Relaxed structures from a DFT study of these cases:
- a 2-atom In cluster on bare MgO(100)
- a single In adatom on bare MgO(100)
- a 3-atom In cluster on bare MgO(100)
- a 4-atom In cluster on bare MgO(100)
- a 5-atom In cluster on bare MgO(100)
- a 6-atom In cluster on bare MgO(100)

They can include metastable forms and reference structures, such as a clean host or a free molecule. Learned potentials proposed many of the starting structures, and made any amorphous part.

A slab (In5Mg48O48, net moment 1 μB), relaxed in rev-vdW-DF2 with the first 32 atoms held:
101
Lattice="11.8655 0 0 0 11.8655 0 0 0 22.7" pbc="T T F"
O 1.465 1.476 2
O 4.431 1.476 2
O 7.398 1.476 2
O 10.364 1.476 2
Mg 2.948 2.96 2.04
Mg 5.915 2.96 2.04
Mg 8.881 2.96 2.04
Mg 11.847 2.96 2.04
O 1.465 4.443 2
O 4.431 4.443 2
O 7.398 4.443 2
O 10.364 4.443 2
Mg 2.948 5.926 2.04
Mg 5.915 5.926 2.04
Mg 8.881 5.926 2.04
Mg 11.847 5.926 2.04
O 1.465 7.409 2
O 4.431 7.409 2
O 7.398 7.409 2
O 10.364 7.409 2
Mg 2.948 8.892 2.04
Mg 5.915 8.892 2.04
Mg 8.881 8.892 2.04
Mg 11.847 8.892 2.04
O 1.465 10.376 2
O 4.431 10.376 2
O 7.398 10.376 2
O 10.364 10.376 2
Mg 2.948 11.859 2.04
Mg 5.915 11.859 2.04
Mg 8.881 11.859 2.04
Mg 11.847 11.859 2.04
Mg 1.467 1.474 4.149
Mg 4.428 1.473 4.147
Mg 10.369 1.473 4.15
O 2.95 2.957 4.143
Mg 7.393 4.44 4.143
Mg 10.371 4.436 4.149
O 2.948 5.927 4.142
Mg 10.367 7.414 4.143
O 2.946 8.895 4.143
Mg 1.468 10.379 4.148
Mg 4.429 10.378 4.149
O 2.948 11.859 4.143
O 5.912 11.861 4.143
O 8.88 11.859 4.142
O 11.85 11.857 4.143
Mg 7.395 1.472 4.15
O 5.922 2.966 4.157
O 8.877 2.972 4.163
O 11.844 2.963 4.154
Mg 1.469 4.438 4.15
Mg 4.427 4.441 4.151
O 5.927 5.922 4.166
O 8.882 5.925 4.179
O 11.835 5.93 4.163
Mg 1.47 7.412 4.15
Mg 4.428 7.413 4.151
Mg 7.392 7.415 4.153
O 5.918 8.889 4.154
O 8.885 8.88 4.166
O 11.841 8.885 4.157
Mg 7.394 10.378 4.151
Mg 10.366 10.38 4.151
O 1.473 1.468 6.283
O 4.427 1.472 6.289
O 7.391 1.474 6.283
O 10.366 1.466 6.27
Mg 0.012 2.93 6.296
Mg 5.885 2.932 6.273
Mg 8.885 2.906 6.277
Mg 2.947 2.956 6.266
O 1.476 4.441 6.27
O 4.427 4.436 6.277
O 10.358 4.449 6.318
Mg 0.036 5.921 6.278
Mg 2.949 5.926 6.267
Mg 5.859 5.934 6.294
Mg 8.883 5.924 6.272
O 1.467 7.415 6.283
O 4.42 7.415 6.27
O 7.404 7.403 6.315
Mg 0.009 8.922 6.274
Mg 2.949 8.897 6.267
Mg 5.887 8.92 6.287
Mg 8.873 8.948 6.293
O 1.47 10.38 6.289
O 4.424 10.383 6.285
O 7.392 10.387 6.27
O 10.37 10.38 6.277
Mg 2.948 11.859 6.264
Mg 5.91 11.858 6.267
Mg 8.88 11.858 6.267
Mg 11.851 11.86 6.266
O 7.401 4.437 6.373
O 10.37 7.406 6.374
In 10.615 4.191 8.913
In 7.306 4.533 8.917
In 10.275 7.503 8.918
In 7.199 7.609 8.945
In 9.147 5.661 11.024

A slab (In6Mg48O48), relaxed in r2SCAN+rVV10 with the first 32 atoms held:
102
Lattice="11.8655 0 0 0 11.8655 0 0 0 22.7" pbc="T T F"
O 1.465 1.476 2
O 4.431 1.476 2
O 7.398 1.476 2
O 10.364 1.476 2
Mg 2.948 2.96 2.04
Mg 5.915 2.96 2.04
Mg 8.881 2.96 2.04
Mg 11.847 2.96 2.04
O 1.465 4.443 2
O 4.431 4.443 2
O 7.398 4.443 2
O 10.364 4.443 2
Mg 2.948 5.926 2.04
Mg 5.915 5.926 2.04
Mg 8.881 5.926 2.04
Mg 11.847 5.926 2.04
O 1.465 7.409 2
O 4.431 7.409 2
O 7.398 7.409 2
O 10.364 7.409 2
Mg 2.948 8.892 2.04
Mg 5.915 8.892 2.04
Mg 8.881 8.892 2.04
Mg 11.847 8.892 2.04
O 1.465 10.376 2
O 4.431 10.376 2
O 7.398 10.376 2
O 10.364 10.376 2
Mg 2.948 11.859 2.04
Mg 5.915 11.859 2.04
Mg 8.881 11.859 2.04
Mg 11.847 11.859 2.04
Mg 1.469 1.482 4.113
Mg 4.438 1.482 4.113
Mg 7.394 1.481 4.116
Mg 10.354 1.485 4.117
O 11.847 2.949 4.127
O 2.942 2.955 4.12
O 5.912 2.962 4.105
O 8.883 2.956 4.119
Mg 1.467 4.443 4.121
Mg 4.435 4.443 4.116
Mg 7.395 4.443 4.117
Mg 10.355 4.443 4.123
O 2.942 5.931 4.12
O 5.912 5.923 4.105
O 8.883 5.93 4.119
O 11.848 5.936 4.128
Mg 1.469 7.404 4.113
Mg 4.438 7.404 4.113
Mg 7.394 7.404 4.116
Mg 10.354 7.401 4.117
O 2.94 8.89 4.126
O 5.914 8.892 4.105
O 8.893 8.896 4.126
O 11.85 8.896 4.136
Mg 1.481 10.376 4.116
Mg 4.439 10.376 4.115
Mg 7.392 10.376 4.114
Mg 10.358 10.376 4.11
O 2.94 11.861 4.126
O 5.915 11.859 4.104
O 8.893 11.856 4.126
O 11.85 11.855 4.136
Mg 3.017 0.015 6.218
Mg 11.842 0.007 6.195
O 4.441 1.488 6.202
O 7.384 1.477 6.199
O 10.358 1.473 6.247
Mg 2.974 2.981 6.214
Mg 5.915 2.961 6.2
Mg 8.846 2.982 6.234
Mg 11.843 3.003 6.225
O 1.475 4.443 6.208
O 4.437 4.443 6.221
O 7.381 4.443 6.211
O 10.358 4.443 6.203
Mg 2.974 5.904 6.215
Mg 5.915 5.925 6.201
Mg 8.847 5.904 6.234
Mg 11.842 5.883 6.225
O 4.44 7.397 6.203
O 7.383 7.408 6.199
O 10.357 7.413 6.247
Mg 3.017 8.871 6.218
Mg 5.918 8.889 6.2
Mg 8.823 8.887 6.218
Mg 11.841 8.879 6.195
O 4.449 10.376 6.203
O 7.391 10.375 6.204
Mg 5.917 11.863 6.2
Mg 8.823 11.863 6.218
O 1.458 1.473 6.262
O 1.458 7.413 6.262
O 1.486 10.376 6.251
O 10.377 10.376 6.253
In 1.848 10.375 8.7
In 10.571 10.376 8.746
In 1.35 1.381 8.794
In 10.155 1.571 8.809
In 10.156 7.318 8.808
In 1.351 7.505 8.794

A slab (In6Mg48O48), relaxed in r2SCAN+rVV10 with the first 32 atoms held:
102
Lattice="11.8655 0 0 0 11.8655 0 0 0 22.7" pbc="T T F"
O 1.465 1.476 2
O 4.431 1.476 2
O 7.398 1.476 2
O 10.364 1.476 2
Mg 2.948 2.96 2.04
Mg 5.915 2.96 2.04
Mg 8.881 2.96 2.04
Mg 11.847 2.96 2.04
O 1.465 4.443 2
O 4.431 4.443 2
O 7.398 4.443 2
O 10.364 4.443 2
Mg 2.948 5.926 2.04
Mg 5.915 5.926 2.04
Mg 8.881 5.926 2.04
Mg 11.847 5.926 2.04
O 1.465 7.409 2
O 4.431 7.409 2
O 7.398 7.409 2
O 10.364 7.409 2
Mg 2.948 8.892 2.04
Mg 5.915 8.892 2.04
Mg 8.881 8.892 2.04
Mg 11.847 8.892 2.04
O 1.465 10.376 2
O 4.431 10.376 2
O 7.398 10.376 2
O 10.364 10.376 2
Mg 2.948 11.859 2.04
Mg 5.915 11.859 2.04
Mg 8.881 11.859 2.04
Mg 11.847 11.859 2.04
Mg 1.469 1.482 4.115
Mg 4.43 1.478 4.121
Mg 7.394 1.479 4.115
Mg 10.37 1.484 4.118
O 2.95 2.96 4.109
O 5.919 2.954 4.12
O 8.876 2.953 4.118
O 11.851 2.959 4.11
Mg 1.466 4.444 4.119
Mg 4.426 4.442 4.116
Mg 7.396 4.44 4.117
Mg 10.373 4.443 4.117
O 2.95 5.923 4.108
O 5.92 5.931 4.12
O 8.878 5.938 4.127
O 11.845 5.931 4.122
Mg 1.468 7.404 4.116
Mg 4.425 7.406 4.116
Mg 7.393 7.405 4.11
Mg 10.372 7.402 4.121
O 2.946 8.893 4.105
O 5.924 8.889 4.127
O 8.88 8.893 4.141
O 11.835 8.898 4.128
Mg 1.469 10.379 4.116
Mg 4.425 10.379 4.116
Mg 7.388 10.377 4.121
Mg 10.37 10.376 4.107
O 8.879 11.85 4.133
O 2.946 11.863 4.11
O 5.924 11.86 4.134
O 11.839 11.853 4.123
Mg 0.017 0.026 6.211
Mg 8.898 0.02 6.198
O 1.471 1.482 6.224
O 4.426 1.488 6.221
O 10.372 1.48 6.206
Mg 2.946 2.962 6.2
Mg 5.897 2.982 6.207
Mg 8.904 2.986 6.214
Mg 11.855 2.966 6.205
O 1.475 4.435 6.217
O 4.424 4.442 6.222
O 7.391 4.442 6.198
O 10.37 4.437 6.2
Mg 2.944 5.926 6.203
Mg 5.884 5.898 6.212
Mg 8.888 5.872 6.21
O 1.479 7.413 6.199
O 4.425 7.402 6.209
O 10.358 7.418 6.248
Mg 0.039 8.887 6.209
Mg 2.945 8.891 6.199
Mg 5.847 8.892 6.213
Mg 8.884 8.879 6.213
O 1.465 10.383 6.214
O 4.408 10.373 6.197
O 7.4 10.361 6.243
Mg 2.945 11.862 6.203
Mg 5.86 0.001 6.252
O 7.407 1.477 6.27
Mg 0.013 5.901 6.25
O 7.398 7.408 6.286
O 10.363 10.372 6.286
In 7.361 7.468 8.744
In 10.242 10.445 8.738
In 7.582 1.54 8.809
In 10.701 7.158 8.821
In 7.067 10.493 8.765
In 8.921 8.845 10.727

A slab (In6Mg48O48), relaxed in r2SCAN+rVV10 with the first 32 atoms held:
102
Lattice="11.8655 0 0 0 11.8655 0 0 0 22.7" pbc="T T F"
O 1.465 1.476 2
O 4.431 1.476 2
O 7.398 1.476 2
O 10.364 1.476 2
Mg 2.948 2.96 2.04
Mg 5.915 2.96 2.04
Mg 8.881 2.96 2.04
Mg 11.847 2.96 2.04
O 1.465 4.443 2
O 4.431 4.443 2
O 7.398 4.443 2
O 10.364 4.443 2
Mg 2.948 5.926 2.04
Mg 5.915 5.926 2.04
Mg 8.881 5.926 2.04
Mg 11.847 5.926 2.04
O 1.465 7.409 2
O 4.431 7.409 2
O 7.398 7.409 2
O 10.364 7.409 2
Mg 2.948 8.892 2.04
Mg 5.915 8.892 2.04
Mg 8.881 8.892 2.04
Mg 11.847 8.892 2.04
O 1.465 10.376 2
O 4.431 10.376 2
O 7.398 10.376 2
O 10.364 10.376 2
Mg 2.948 11.859 2.04
Mg 5.915 11.859 2.04
Mg 8.881 11.859 2.04
Mg 11.847 11.859 2.04
Mg 1.459 1.48 4.119
Mg 4.431 1.482 4.116
Mg 7.403 1.48 4.119
Mg 10.364 1.479 4.12
O 2.948 2.96 4.108
O 5.915 2.96 4.108
O 8.884 2.962 4.108
O 11.844 2.962 4.108
Mg 1.459 4.436 4.116
Mg 4.431 4.435 4.117
Mg 7.404 4.436 4.116
Mg 10.364 4.438 4.118
O 2.946 5.934 4.129
O 5.917 5.934 4.129
O 8.877 5.932 4.123
O 11.851 5.932 4.123
Mg 1.459 7.405 4.116
Mg 4.431 7.393 4.117
Mg 7.404 7.405 4.116
Mg 10.364 7.407 4.124
O 2.952 8.889 4.139
O 5.911 8.89 4.139
O 8.871 8.892 4.131
O 11.857 8.892 4.131
Mg 1.456 10.386 4.12
Mg 4.431 10.383 4.112
Mg 7.407 10.386 4.12
Mg 10.364 10.385 4.127
O 2.951 11.848 4.129
O 5.912 11.847 4.129
O 8.877 11.857 4.123
O 11.851 11.857 4.123
Mg 8.904 0.03 6.244
Mg 11.824 0.03 6.245
Mg 2.943 0.054 6.225
Mg 5.92 0.054 6.225
O 1.464 1.491 6.204
O 4.431 1.484 6.21
O 7.398 1.49 6.204
O 10.364 1.493 6.218
Mg 2.944 2.957 6.205
Mg 5.919 2.957 6.205
Mg 8.882 2.959 6.206
Mg 11.846 2.959 6.206
O 1.454 4.434 6.208
O 4.431 4.426 6.209
O 7.41 4.434 6.208
O 10.364 4.437 6.226
Mg 2.928 5.856 6.225
Mg 5.935 5.856 6.225
Mg 8.903 5.898 6.221
Mg 11.825 5.898 6.222
O 10.364 7.399 6.214
Mg 2.936 8.896 6.198
Mg 5.926 8.896 6.197
Mg 8.926 8.897 6.233
Mg 11.803 8.898 6.233
O 10.364 10.382 6.21
O 1.469 7.415 6.27
O 4.432 7.388 6.254
O 7.394 7.415 6.269
O 1.47 10.382 6.255
O 4.431 10.364 6.259
O 7.393 10.381 6.256
In 4.433 7.029 8.709
In 4.432 10.168 8.742
In 1.561 7.539 8.793
In 7.305 7.536 8.792
In 1.372 10.596 8.807
In 7.489 10.596 8.81

A slab (In6Mg48O48), relaxed in r2SCAN+rVV10 with the first 32 atoms held:
102
Lattice="11.8655 0 0 0 11.8655 0 0 0 22.7" pbc="T T F"
O 1.465 1.476 2
O 4.431 1.476 2
O 7.398 1.476 2
O 10.364 1.476 2
Mg 2.948 2.96 2.04
Mg 5.915 2.96 2.04
Mg 8.881 2.96 2.04
Mg 11.847 2.96 2.04
O 1.465 4.443 2
O 4.431 4.443 2
O 7.398 4.443 2
O 10.364 4.443 2
Mg 2.948 5.926 2.04
Mg 5.915 5.926 2.04
Mg 8.881 5.926 2.04
Mg 11.847 5.926 2.04
O 1.465 7.409 2
O 4.431 7.409 2
O 7.398 7.409 2
O 10.364 7.409 2
Mg 2.948 8.892 2.04
Mg 5.915 8.892 2.04
Mg 8.881 8.892 2.04
Mg 11.847 8.892 2.04
O 1.465 10.376 2
O 4.431 10.376 2
O 7.398 10.376 2
O 10.364 10.376 2
Mg 2.948 11.859 2.04
Mg 5.915 11.859 2.04
Mg 8.881 11.859 2.04
Mg 11.847 11.859 2.04
Mg 1.464 1.486 4.12
Mg 4.424 1.482 4.12
Mg 7.398 1.483 4.109
Mg 10.372 1.486 4.124
O 8.876 2.948 4.13
O 2.95 2.963 4.113
O 5.921 2.952 4.125
O 11.843 2.958 4.125
Mg 1.464 4.443 4.122
Mg 4.426 4.447 4.117
Mg 7.395 4.447 4.119
Mg 10.371 4.444 4.12
O 2.948 5.928 4.113
O 5.91 5.925 4.113
O 8.881 5.925 4.109
O 11.851 5.928 4.112
Mg 1.466 7.403 4.117
Mg 4.43 7.407 4.124
Mg 7.394 7.402 4.118
Mg 10.368 7.402 4.118
O 2.953 8.896 4.123
O 5.912 8.901 4.136
O 8.885 8.902 4.13
O 11.841 8.898 4.123
Mg 1.468 10.375 4.12
Mg 4.429 10.372 4.117
Mg 7.396 10.365 4.123
Mg 10.369 10.371 4.112
O 2.955 11.854 4.121
O 5.923 11.857 4.137
O 8.88 11.858 4.144
O 11.835 11.856 4.13
Mg 0.039 0.005 6.218
Mg 2.92 0.018 6.221
Mg 5.887 0.013 6.205
O 1.472 1.483 6.205
O 4.429 1.484 6.211
Mg 2.943 2.967 6.21
Mg 5.881 2.997 6.217
Mg 8.888 3.02 6.219
O 4.426 4.449 6.229
O 7.39 4.443 6.217
O 1.473 4.453 6.224
O 10.362 4.457 6.205
Mg 2.946 5.923 6.207
Mg 5.912 5.922 6.208
Mg 8.882 5.922 6.205
Mg 11.848 5.922 6.208
O 1.465 7.401 6.226
O 4.42 7.405 6.226
O 7.4 7.387 6.201
O 10.372 7.405 6.215
Mg 8.88 8.822 6.218
Mg 0.012 8.86 6.216
Mg 2.923 8.872 6.211
O 1.464 10.369 6.203
O 7.412 10.377 6.246
Mg 8.89 11.86 6.214
O 7.4 1.476 6.294
O 10.353 1.469 6.252
Mg 0.008 2.992 6.264
Mg 5.909 8.836 6.261
O 4.429 10.384 6.284
O 10.366 10.373 6.3
In 7.366 1.387 8.74
In 10.324 10.383 8.733
In 10.597 1.802 8.836
In 7.267 10.046 8.769
In 4.369 10.54 8.814
In 8.854 11.804 10.749

A slab (In6Mg48O48), relaxed in PBEsol with the first 32 atoms held:
102
Lattice="11.8655 0 0 0 11.8655 0 0 0 22.7" pbc="T T F"
O 1.465 1.476 2
O 4.431 1.476 2
O 7.398 1.476 2
O 10.364 1.476 2
Mg 2.948 2.96 2.04
Mg 5.915 2.96 2.04
Mg 8.881 2.96 2.04
Mg 11.847 2.96 2.04
O 1.465 4.443 2
O 4.431 4.443 2
O 7.398 4.443 2
O 10.364 4.443 2
Mg 2.948 5.926 2.04
Mg 5.915 5.926 2.04
Mg 8.881 5.926 2.04
Mg 11.847 5.926 2.04
O 1.465 7.409 2
O 4.431 7.409 2
O 7.398 7.409 2
O 10.364 7.409 2
Mg 2.948 8.892 2.04
Mg 5.915 8.892 2.04
Mg 8.881 8.892 2.04
Mg 11.847 8.892 2.04
O 1.465 10.376 2
O 4.431 10.376 2
O 7.398 10.376 2
O 10.364 10.376 2
Mg 2.948 11.859 2.04
Mg 5.915 11.859 2.04
Mg 8.881 11.859 2.04
Mg 11.847 11.859 2.04
Mg 1.46 1.479 4.134
Mg 4.431 1.482 4.131
Mg 7.403 1.479 4.134
Mg 10.364 1.478 4.134
O 2.948 2.96 4.121
O 5.915 2.96 4.12
O 8.884 2.962 4.121
O 11.844 2.962 4.121
Mg 1.46 4.437 4.131
Mg 4.431 4.436 4.132
Mg 7.403 4.437 4.131
Mg 10.364 4.439 4.133
O 2.946 5.933 4.143
O 5.917 5.933 4.143
O 8.877 5.932 4.136
O 11.851 5.932 4.136
Mg 1.459 7.405 4.129
Mg 4.431 7.393 4.13
Mg 7.403 7.405 4.129
Mg 10.364 7.407 4.14
O 8.872 8.892 4.145
O 11.856 8.892 4.144
Mg 1.456 10.385 4.133
Mg 4.431 10.383 4.125
Mg 7.406 10.385 4.133
Mg 10.364 10.385 4.142
O 2.951 11.848 4.143
O 5.912 11.848 4.143
O 8.877 11.857 4.136
O 11.851 11.857 4.136
O 2.951 8.889 4.152
O 5.911 8.889 4.152
O 1.464 1.492 6.235
O 4.431 1.486 6.24
O 7.399 1.491 6.235
O 10.364 1.495 6.248
Mg 2.944 2.957 6.23
Mg 5.919 2.957 6.23
Mg 8.882 2.959 6.23
Mg 11.846 2.959 6.23
O 1.453 4.432 6.238
O 4.431 4.423 6.239
O 7.41 4.432 6.238
Mg 8.902 5.898 6.249
Mg 11.827 5.898 6.249
O 10.364 7.398 6.246
Mg 2.938 8.896 6.228
Mg 5.925 8.895 6.228
O 10.364 10.383 6.24
Mg 8.903 0.029 6.272
Mg 11.825 0.029 6.273
Mg 2.944 0.053 6.256
Mg 5.919 0.052 6.256
O 10.364 4.436 6.256
Mg 2.928 5.858 6.258
Mg 5.934 5.857 6.258
O 1.466 7.415 6.291
O 4.431 7.389 6.276
O 7.397 7.415 6.291
Mg 8.924 8.897 6.262
Mg 11.804 8.897 6.262
O 1.468 10.382 6.277
O 4.431 10.366 6.28
O 7.394 10.382 6.277
In 4.431 7.025 8.742
In 1.566 7.543 8.816
In 7.296 7.543 8.817
In 4.431 10.159 8.773
In 1.384 10.593 8.824
In 7.479 10.593 8.825

A slab (In6Mg48O48), relaxed in rev-vdW-DF2 with the first 32 atoms held:
102
Lattice="11.8655 0 0 0 11.8655 0 0 0 22.7" pbc="T T F"
O 1.465 1.476 2
O 4.431 1.476 2
O 7.398 1.476 2
O 10.364 1.476 2
Mg 2.948 2.96 2.04
Mg 5.915 2.96 2.04
Mg 8.881 2.96 2.04
Mg 11.847 2.96 2.04
O 1.465 4.443 2
O 4.431 4.443 2
O 7.398 4.443 2
O 10.364 4.443 2
Mg 2.948 5.926 2.04
Mg 5.915 5.926 2.04
Mg 8.881 5.926 2.04
Mg 11.847 5.926 2.04
O 1.465 7.409 2
O 4.431 7.409 2
O 7.398 7.409 2
O 10.364 7.409 2
Mg 2.948 8.892 2.04
Mg 5.915 8.892 2.04
Mg 8.881 8.892 2.04
Mg 11.847 8.892 2.04
O 1.465 10.376 2
O 4.431 10.376 2
O 7.398 10.376 2
O 10.364 10.376 2
Mg 2.948 11.859 2.04
Mg 5.915 11.859 2.04
Mg 8.881 11.859 2.04
Mg 11.847 11.859 2.04
Mg 1.46 1.479 4.149
Mg 4.431 1.481 4.148
Mg 7.402 1.479 4.15
Mg 10.364 1.479 4.149
O 2.948 2.959 4.138
O 5.915 2.959 4.138
O 8.884 2.962 4.138
O 11.845 2.962 4.138
Mg 1.461 4.438 4.147
Mg 4.431 4.437 4.149
Mg 7.402 4.437 4.147
Mg 10.364 4.439 4.148
Mg 1.46 7.406 4.146
Mg 4.431 7.395 4.15
Mg 7.403 7.406 4.146
Mg 4.431 10.381 4.145
O 2.946 5.933 4.159
O 5.917 5.933 4.158
O 8.878 5.931 4.152
O 11.85 5.931 4.152
Mg 10.364 7.407 4.154
O 2.951 8.89 4.172
O 5.912 8.89 4.172
O 8.873 8.892 4.159
O 11.855 8.892 4.159
Mg 1.457 10.384 4.15
Mg 7.405 10.384 4.15
Mg 10.364 10.384 4.157
O 2.951 11.849 4.159
O 5.912 11.849 4.158
O 8.878 11.858 4.151
O 11.85 11.858 4.151
Mg 2.943 0.046 6.287
Mg 5.919 0.046 6.287
Mg 8.902 0.027 6.302
Mg 11.827 0.027 6.302
O 1.464 1.489 6.265
O 4.431 1.482 6.272
O 7.398 1.489 6.265
O 10.364 1.492 6.276
Mg 2.944 2.957 6.267
Mg 5.918 2.957 6.267
Mg 8.882 2.959 6.267
Mg 11.847 2.96 6.267
O 1.454 4.434 6.267
O 4.431 4.427 6.269
O 7.408 4.434 6.267
O 10.364 4.437 6.285
Mg 2.929 5.865 6.29
Mg 5.934 5.865 6.29
Mg 8.901 5.9 6.28
Mg 11.828 5.9 6.28
O 1.464 7.415 6.323
O 4.432 7.391 6.314
O 7.398 7.415 6.323
O 10.364 7.401 6.275
Mg 2.937 8.894 6.269
Mg 5.926 8.894 6.269
Mg 8.921 8.897 6.291
Mg 11.808 8.897 6.291
O 1.466 10.382 6.312
O 4.431 10.364 6.322
O 7.396 10.382 6.312
O 10.364 10.382 6.27
In 4.43 6.982 8.855
In 1.51 7.516 8.927
In 7.35 7.518 8.928
In 4.431 10.172 8.883
In 1.327 10.635 8.946
In 7.536 10.636 8.947

A slab (In6Mg48O48), relaxed in PBEsol with the first 32 atoms held:
102
Lattice="11.8655 0 0 0 11.8655 0 0 0 22.7" pbc="T T F"
O 1.465 1.476 2
O 4.431 1.476 2
O 7.398 1.476 2
O 10.364 1.476 2
Mg 2.948 2.96 2.04
Mg 5.915 2.96 2.04
Mg 8.881 2.96 2.04
Mg 11.847 2.96 2.04
O 1.465 4.443 2
O 4.431 4.443 2
O 7.398 4.443 2
O 10.364 4.443 2
Mg 2.948 5.926 2.04
Mg 5.915 5.926 2.04
Mg 8.881 5.926 2.04
Mg 11.847 5.926 2.04
O 1.465 7.409 2
O 4.431 7.409 2
O 7.398 7.409 2
O 10.364 7.409 2
Mg 2.948 8.892 2.04
Mg 5.915 8.892 2.04
Mg 8.881 8.892 2.04
Mg 11.847 8.892 2.04
O 1.465 10.376 2
O 4.431 10.376 2
O 7.398 10.376 2
O 10.364 10.376 2
Mg 2.948 11.859 2.04
Mg 5.915 11.859 2.04
Mg 8.881 11.859 2.04
Mg 11.847 11.859 2.04
Mg 1.463 1.486 4.134
Mg 4.424 1.482 4.134
Mg 7.399 1.481 4.122
Mg 10.37 1.484 4.137
O 8.876 2.948 4.144
O 2.949 2.963 4.125
O 5.921 2.952 4.138
O 11.843 2.957 4.139
Mg 1.463 4.443 4.135
Mg 4.427 4.447 4.13
Mg 7.396 4.447 4.133
Mg 10.37 4.443 4.134
O 2.948 5.928 4.125
O 5.91 5.925 4.126
O 8.881 5.925 4.122
O 11.85 5.928 4.124
Mg 1.466 7.404 4.13
Mg 4.431 7.409 4.138
Mg 7.394 7.404 4.133
Mg 10.367 7.403 4.132
O 2.954 8.896 4.136
O 8.886 8.901 4.144
O 11.842 8.898 4.137
Mg 1.468 10.375 4.134
Mg 4.43 10.372 4.129
Mg 7.397 10.366 4.137
Mg 10.367 10.372 4.125
O 2.954 11.854 4.135
O 11.836 11.856 4.144
O 5.913 8.901 4.15
O 5.923 11.857 4.151
O 8.88 11.858 4.159
Mg 0.037 0.005 6.247
Mg 2.922 0.018 6.247
Mg 5.888 0.011 6.234
O 1.472 1.485 6.236
O 4.428 1.486 6.241
Mg 2.943 2.968 6.232
Mg 5.882 2.996 6.243
Mg 8.887 3.019 6.248
O 7.389 4.444 6.248
O 10.363 4.458 6.236
Mg 2.946 5.923 6.228
Mg 5.911 5.923 6.231
Mg 8.882 5.922 6.228
Mg 11.849 5.922 6.23
O 7.4 7.385 6.233
O 10.373 7.403 6.245
Mg 8.879 8.824 6.247
Mg 0.011 8.86 6.241
Mg 2.925 8.872 6.237
O 1.466 10.369 6.235
O 7.398 1.48 6.321
O 10.353 1.468 6.276
Mg 0.006 2.991 6.291
O 4.425 4.45 6.257
O 1.473 4.454 6.253
O 1.466 7.401 6.255
O 4.42 7.404 6.255
Mg 5.91 8.838 6.295
O 4.428 10.384 6.308
O 7.412 10.377 6.27
O 10.37 10.37 6.324
Mg 8.889 11.859 6.26
In 7.351 1.369 8.77
In 7.275 10.036 8.807
In 10.327 10.377 8.759
In 4.384 10.57 8.838
In 10.579 1.798 8.85
In 8.871 11.812 10.753

A slab (In6Mg48O48), relaxed in rev-vdW-DF2 with the first 32 atoms held:
102
Lattice="11.8655 0 0 0 11.8655 0 0 0 22.7" pbc="T T F"
O 1.465 1.476 2
O 4.431 1.476 2
O 7.398 1.476 2
O 10.364 1.476 2
Mg 2.948 2.96 2.04
Mg 5.915 2.96 2.04
Mg 8.881 2.96 2.04
Mg 11.847 2.96 2.04
O 1.465 4.443 2
O 4.431 4.443 2
O 7.398 4.443 2
O 10.364 4.443 2
Mg 2.948 5.926 2.04
Mg 5.915 5.926 2.04
Mg 8.881 5.926 2.04
Mg 11.847 5.926 2.04
O 1.465 7.409 2
O 4.431 7.409 2
O 7.398 7.409 2
O 10.364 7.409 2
Mg 2.948 8.892 2.04
Mg 5.915 8.892 2.04
Mg 8.881 8.892 2.04
Mg 11.847 8.892 2.04
O 1.465 10.376 2
O 4.431 10.376 2
O 7.398 10.376 2
O 10.364 10.376 2
Mg 2.948 11.859 2.04
Mg 5.915 11.859 2.04
Mg 8.881 11.859 2.04
Mg 11.847 11.859 2.04
Mg 7.398 1.482 4.139
O 2.95 2.963 4.143
Mg 4.427 4.447 4.148
O 2.948 5.928 4.143
O 5.911 5.925 4.143
O 8.881 5.925 4.139
O 11.85 5.928 4.141
Mg 1.466 7.404 4.147
Mg 10.367 7.403 4.149
Mg 4.43 10.371 4.145
Mg 10.368 10.372 4.14
O 2.954 11.855 4.15
Mg 1.464 1.485 4.15
Mg 4.426 1.482 4.151
Mg 10.37 1.484 4.153
O 8.876 2.948 4.16
O 5.921 2.952 4.155
O 11.843 2.958 4.153
Mg 1.464 4.444 4.151
Mg 7.396 4.447 4.15
Mg 10.369 4.445 4.15
Mg 4.431 7.408 4.154
Mg 7.394 7.404 4.151
O 2.953 8.896 4.152
O 5.912 8.901 4.165
O 8.885 8.901 4.159
O 11.842 8.897 4.152
Mg 1.467 10.374 4.151
Mg 7.396 10.366 4.154
O 5.922 11.857 4.167
O 8.88 11.858 4.176
O 11.836 11.856 4.159
Mg 0.027 0.002 6.278
Mg 2.923 0.016 6.272
Mg 5.895 0.007 6.267
O 1.469 1.484 6.266
O 4.429 1.482 6.273
O 10.355 1.47 6.312
Mg 0.004 2.987 6.313
Mg 2.944 2.967 6.27
Mg 5.887 2.991 6.278
Mg 8.887 3.009 6.278
O 4.426 4.448 6.288
O 7.391 4.444 6.277
O 1.472 4.452 6.283
O 10.363 4.454 6.268
Mg 2.946 5.924 6.266
Mg 5.912 5.924 6.269
Mg 8.882 5.923 6.266
Mg 11.848 5.923 6.268
O 1.466 7.402 6.285
O 4.421 7.405 6.284
O 7.401 7.39 6.263
O 10.371 7.405 6.275
Mg 5.91 8.845 6.326
Mg 8.881 8.836 6.277
Mg 0.007 8.865 6.275
Mg 2.927 8.873 6.268
O 1.466 10.37 6.263
O 4.426 10.385 6.347
O 7.409 10.377 6.305
Mg 8.887 11.857 6.279
O 7.399 1.477 6.357
O 10.367 10.372 6.356
In 7.348 1.401 8.901
In 7.273 9.965 8.934
In 10.376 10.385 8.887
In 10.611 1.821 8.983
In 4.344 10.575 8.96
In 8.81 11.762 10.949
